Relaxed point defects in ScYCdTe4 (Imma)

Each is one defect in a periodic cell, named by the atoms that it adds and removes. Nearby atoms may have rearranged, and its site needn't be the most stable one. Unless it was free, the lattice is the bulk crystal's, which may come from another functional.

One interstitial Sc atom (Cd16Sc17Te64Y16, charge +3), relaxed in r2SCAN+rVV10:
113
Lattice="0 17.3777 0 -8.7205 8.6889 -12.3238 -8.7205 8.6889 12.3238" pbc="T T T"
Sc -8.7 12.999 -12.296
Sc -8.701 17.414 -12.295
Te -8.75 13.093 -9.412
Te -8.75 17.317 -9.413
Te -8.693 21.766 -9.408
Te -8.691 26.021 -9.411
Y -6.549 15.205 -9.251
Y -10.872 23.895 -9.255
Cd -8.687 10.848 -7.698
Cd -8.686 19.555 -7.7
Te -6.308 6.514 -6.165
Sc -4.365 13.04 -6.162
Te -11.077 15.202 -6.191
Te -6.364 15.206 -6.191
Sc -4.362 17.374 -6.16
Sc -12.962 21.653 -6.195
Te -11.023 23.891 -6.204
Sc -12.966 26.131 -6.197
Te -6.356 10.849 -6.103
Te -11.024 19.493 -6.144
Te -6.357 19.566 -6.103
Te -11.027 28.296 -6.144
Cd -8.713 15.211 -4.648
Cd -8.7 23.898 -4.642
Te -13.081 21.683 -3.261
Te -13.083 26.104 -3.261
Te -4.291 4.388 -3.16
Te -4.292 8.64 -3.16
Te -4.38 12.967 -3.229
Te -13.084 17.437 -3.231
Te -4.377 17.442 -3.225
Te -13.084 30.35 -3.235
Y -15.227 19.547 -3.119
Y -10.895 19.557 -3.081
Y -15.228 28.243 -3.116
Y -10.897 28.231 -3.082
Y -6.567 10.866 -3.046
Y -6.565 19.545 -3.046
Te -8.711 8.728 -2.902
Te -8.71 12.974 -2.931
Te -8.708 17.439 -2.928
Te -8.71 21.686 -2.902
Cd -13.082 15.2 -1.514
Cd -4.324 15.2 -1.517
Cd -13.094 23.891 -1.522
Cd -4.707 6.51 -1.251
Te -2.076 6.515 -0.082
Te -6.725 15.206 -0.056
Te -15.441 19.566 -0.062
Te -15.441 28.22 -0.059
Te -1.988 2.181 -0.041
Te -6.734 10.833 -0.008
Te -1.991 10.85 -0.043
Te -10.769 10.918 -0.019
Sc -8.712 13.031 0.003
Te -10.715 15.208 0.025
Te -1.977 15.208 0.01
Sc -17.431 17.372 -0.003
Sc -8.712 17.38 0.005
Te -10.767 19.492 -0.018
Te -6.735 19.575 -0.007
Sc -8.828 21.658 0.034
Te -15.487 23.9 -0.004
Te -10.771 23.896 0.041
Sc -8.832 26.134 0.032
Sc -17.434 30.415 -0.002
Te -15.433 32.584 0.026
Te -6.945 23.898 0.169
Cd -4.36 10.855 1.507
Cd -13.109 19.564 1.532
Cd -4.36 19.565 1.504
Cd -13.109 28.233 1.535
Te -8.69 13.094 2.941
Te -8.692 17.312 2.941
Y -10.862 15.204 3.044
Y -6.483 15.206 2.963
Te -8.766 21.756 2.964
Te -8.765 26.028 2.958
Y -2.215 6.517 3.113
Y -15.248 15.205 3.086
Y -10.925 23.893 3.092
Te -4.384 4.408 3.22
Te -4.387 8.628 3.22
Te -13.049 13.094 3.249
Te -4.309 13.071 3.203
Te -13.048 17.318 3.246
Te -4.31 17.345 3.198
Te -13.105 21.767 3.246
Y -6.592 23.892 3.201
Te -13.103 26.023 3.245
Cd -8.714 10.866 4.654
Cd -8.713 19.534 4.655
Te -6.128 15.201 5.995
Sc -13.097 17.416 6.129
Sc -13.098 30.372 6.131
Te -6.347 6.516 6.22
Sc -4.358 8.689 6.158
Te -6.338 10.883 6.166
Te -11.006 15.207 6.24
Te -11.087 19.543 6.199
Te -6.339 19.527 6.168
Sc -4.36 21.719 6.156
Te -11.1 23.893 6.152
Te -11.084 28.25 6.202
Cd -8.377 15.215 7.399
Cd -8.752 23.899 7.676
Sc -10.898 15.207 9.242
Y -10.896 19.616 9.239
Y -10.896 28.174 9.243
Te -8.783 13.085 9.319
Te -8.783 17.333 9.319
Te -8.693 8.755 9.389
Te -8.694 21.658 9.387

One interstitial Cd atom (Cd17Sc16Te64Y16, charge +2), relaxed in r2SCAN+rVV10:
113
Lattice="0 17.3777 0 -8.7205 8.6889 -12.3238 -8.7205 8.6889 12.3238" pbc="T T T"
Te -8.704 13.077 -9.409
Te -8.724 17.324 -9.397
Te -8.724 21.774 -9.395
Te -8.701 26.021 -9.411
Y -10.88 15.173 -9.244
Y -6.541 15.215 -9.224
Y -10.879 23.929 -9.244
Y -6.54 23.886 -9.224
Cd -8.794 10.857 -7.715
Cd -8.722 19.545 -7.671
Te -6.342 6.535 -6.163
Te -6.367 10.864 -6.249
Te -11.089 15.203 -6.192
Te -6.341 15.184 -6.163
Te -11.09 23.895 -6.191
Sc -13.084 17.379 -6.131
Te -11.088 19.552 -6.149
Te -6.362 19.552 -6.147
Sc -13.085 21.723 -6.128
Te -11.089 28.241 -6.12
Cd -8.736 15.239 -4.679
Cd -8.736 23.875 -4.677
Y -6.749 10.865 -3.3
Te -4.363 21.67 -3.252
Te -4.366 8.771 -3.223
Te -4.366 12.943 -3.216
Te -13.084 17.435 -3.222
Te -4.362 17.426 -3.248
Te -13.084 21.663 -3.222
Te -13.084 26.108 -3.234
Te -13.085 30.369 -3.238
Y -10.895 19.55 -3.086
Y -6.543 19.55 -3.092
Y -15.23 28.24 -3.056
Y -10.937 28.24 -3.058
Te -8.772 13.02 -2.927
Te -8.716 17.428 -2.934
Te -8.716 21.676 -2.938
Te -8.769 26.086 -2.922
Cd -4.359 6.473 -1.518
Cd -13.08 15.203 -1.531
Cd -4.36 15.24 -1.517
Cd -13.08 23.889 -1.531
Cd -4.357 10.853 -1.215
Sc -0.019 0.019 -0.013
Te -2.016 2.173 -0.034
Sc -0.018 4.331 -0.014
Te -2.008 6.523 0.017
Te -10.689 10.86 -0.006
Sc -8.784 13.13 0
Te -6.719 15.208 0.013
Te -2.007 15.207 0.016
Te -10.749 15.256 0.043
Sc -8.706 17.397 -0.013
Te -15.457 19.551 -0.029
Te -10.709 19.551 -0.026
Te -6.709 19.551 -0.035
Sc -8.707 21.707 -0.013
Te -10.75 23.85 0.043
Te -15.419 23.855 0.036
Te -6.717 23.898 0.013
Sc -17.388 25.978 0.004
Sc -8.784 25.971 0.002
Te -15.478 28.239 -0.005
Sc -17.389 30.503 0.002
Te -15.42 32.629 0.038
Te -6.802 10.864 0.064
Te -1.931 10.866 0.089
Cd -13.085 19.554 1.475
Cd -4.365 19.555 1.514
Cd -13.086 28.244 1.502
Cd -4.397 10.867 1.804
Te -8.721 13.085 2.925
Te -8.748 17.331 2.913
Te -8.745 21.767 2.915
Te -8.722 26.012 2.924
Y -10.903 15.194 3.103
Y -6.565 15.24 3.08
Y -10.902 23.905 3.104
Y -6.564 23.862 3.08
Te -4.361 4.389 3.231
Te -13.081 13.08 3.227
Te -13.081 17.326 3.198
Te -4.36 17.338 3.23
Te -13.081 21.775 3.2
Te -13.081 26.023 3.226
Te -4.361 8.569 3.266
Te -4.36 13.159 3.272
Cd -8.718 10.857 4.649
Cd -8.645 19.546 4.607
Te -6.359 6.514 6.136
Te -6.36 15.209 6.136
Sc -13.082 17.387 6.077
Te -11.076 19.552 6.077
Sc -13.081 21.715 6.076
Sc -13.083 30.4 6.149
Sc -4.363 4.347 6.151
Te -6.36 10.862 6.178
Te -11.104 15.225 6.158
Sc -4.363 17.378 6.152
Te -6.357 19.553 6.208
Te -11.105 23.873 6.159
Sc -13.084 26.077 6.15
Te -11.084 28.239 6.17
Cd -8.717 15.188 7.649
Cd -8.717 23.926 7.646
Y -10.7 19.554 9.031
Y -10.901 10.861 9.229
Y -6.55 10.862 9.239
Te -8.726 8.738 9.39
Te -8.726 12.988 9.386
Te -8.676 17.4 9.402
Te -8.674 21.707 9.398

Sc in place of one Cd atom (Cd15Sc17Te64Y16, charge +1), relaxed in r2SCAN+rVV10:
112
Lattice="0 17.3777 0 -8.7205 8.6889 -12.3238 -8.7205 8.6889 12.3238" pbc="T T T"
Sc -8.719 17.372 -12.321
Sc -8.719 21.728 -12.322
Te -8.708 8.688 -9.361
Te -8.707 13.036 -9.374
Te -8.719 17.313 -9.39
Te -8.72 21.784 -9.389
Sc -8.731 10.87 -7.662
Cd -8.714 19.545 -7.677
Te -6.357 6.512 -6.185
Te -6.377 10.855 -6.171
Te -11.082 15.197 -6.19
Te -6.357 15.201 -6.184
Sc -13.075 17.384 -6.159
Sc -4.359 17.384 -6.157
Sc -13.074 21.715 -6.158
Sc -4.36 21.713 -6.156
Te -11.082 23.896 -6.191
Te -11.071 28.235 -6.158
Te -11.076 19.551 -6.144
Te -6.359 19.55 -6.14
Cd -8.724 15.221 -4.644
Cd -8.724 23.888 -4.645
Te -4.366 8.737 -3.244
Te -4.366 12.984 -3.243
Te -13.079 17.424 -3.233
Te -4.362 17.424 -3.231
Te -13.079 21.674 -3.235
Te -4.362 21.674 -3.233
Te -13.078 26.115 -3.24
Te -13.079 30.361 -3.24
Y -6.542 10.861 -3.064
Y -2.182 10.861 -3.085
Y -15.246 19.549 -3.09
Y -2.19 19.549 -3.086
Y -10.897 19.55 -3.081
Y -6.539 19.551 -3.083
Y -10.899 10.861 -3.047
Te -8.718 8.741 -2.934
Te -8.719 12.983 -2.935
Te -8.715 17.429 -2.927
Te -8.716 21.674 -2.931
Cd -4.352 6.512 -1.515
Cd -13.074 15.205 -1.514
Cd -4.354 15.204 -1.515
Cd -13.075 23.889 -1.514
Te -1.993 2.17 -0.024
Te -1.992 6.501 0.032
Te -10.711 10.858 -0.009
Te -6.721 10.857 -0.024
Te -1.992 10.859 -0.021
Sc -8.715 13.041 0.001
Te -10.718 15.207 0.02
Te -6.716 15.206 0.015
Te -1.992 15.221 0.031
Sc -8.717 17.377 0
Te -15.442 19.547 -0.033
Te -10.716 19.548 -0.02
Te -6.719 19.547 -0.027
Sc -8.717 21.721 -0.002
Te -15.443 23.88 0.028
Te -10.718 23.894 0.019
Te -6.715 23.895 0.014
Sc -8.716 26.056 0
Te -15.446 28.236 -0.027
Te -15.443 32.598 0.028
Cd -4.357 10.866 1.506
Cd -13.075 19.554 1.505
Cd -4.37 19.554 1.507
Cd -13.091 28.244 1.505
Te -8.719 13.079 2.93
Te -8.718 17.331 2.927
Te -8.718 21.766 2.929
Te -8.718 26.018 2.927
Y -2.196 6.53 3.084
Y -15.234 15.187 3.085
Y -10.886 15.209 3.07
Y -6.546 15.207 3.07
Y -2.194 15.194 3.083
Y -15.231 23.915 3.085
Y -10.886 23.889 3.07
Y -6.546 23.89 3.07
Te -4.354 4.397 3.237
Te -4.359 8.641 3.228
Te -13.064 13.08 3.235
Te -4.358 13.084 3.233
Te -13.073 17.325 3.228
Te -4.357 17.326 3.232
Te -13.074 21.775 3.233
Te -13.063 26.022 3.231
Cd -8.715 10.857 4.648
Cd -8.717 19.546 4.645
Te -6.366 6.528 6.137
Te -11.073 15.19 6.131
Te -6.367 15.189 6.136
Te -11.074 23.901 6.131
Te -6.355 10.862 6.181
Sc -13.05 17.342 6.156
Sc -4.396 17.341 6.16
Te -11.091 19.549 6.175
Te -6.353 19.549 6.182
Sc -13.051 21.75 6.159
Sc -4.396 21.754 6.163
Te -11.078 28.24 6.181
Cd -8.725 15.22 7.679
Cd -8.725 23.889 7.679
Y -6.538 19.55 9.239
Te -8.715 8.742 9.385
Te -8.715 12.981 9.378
Te -8.717 17.428 9.401
Te -8.717 21.672 9.396
Sc -8.718 8.693 12.282
Sc -8.717 13.026 12.274
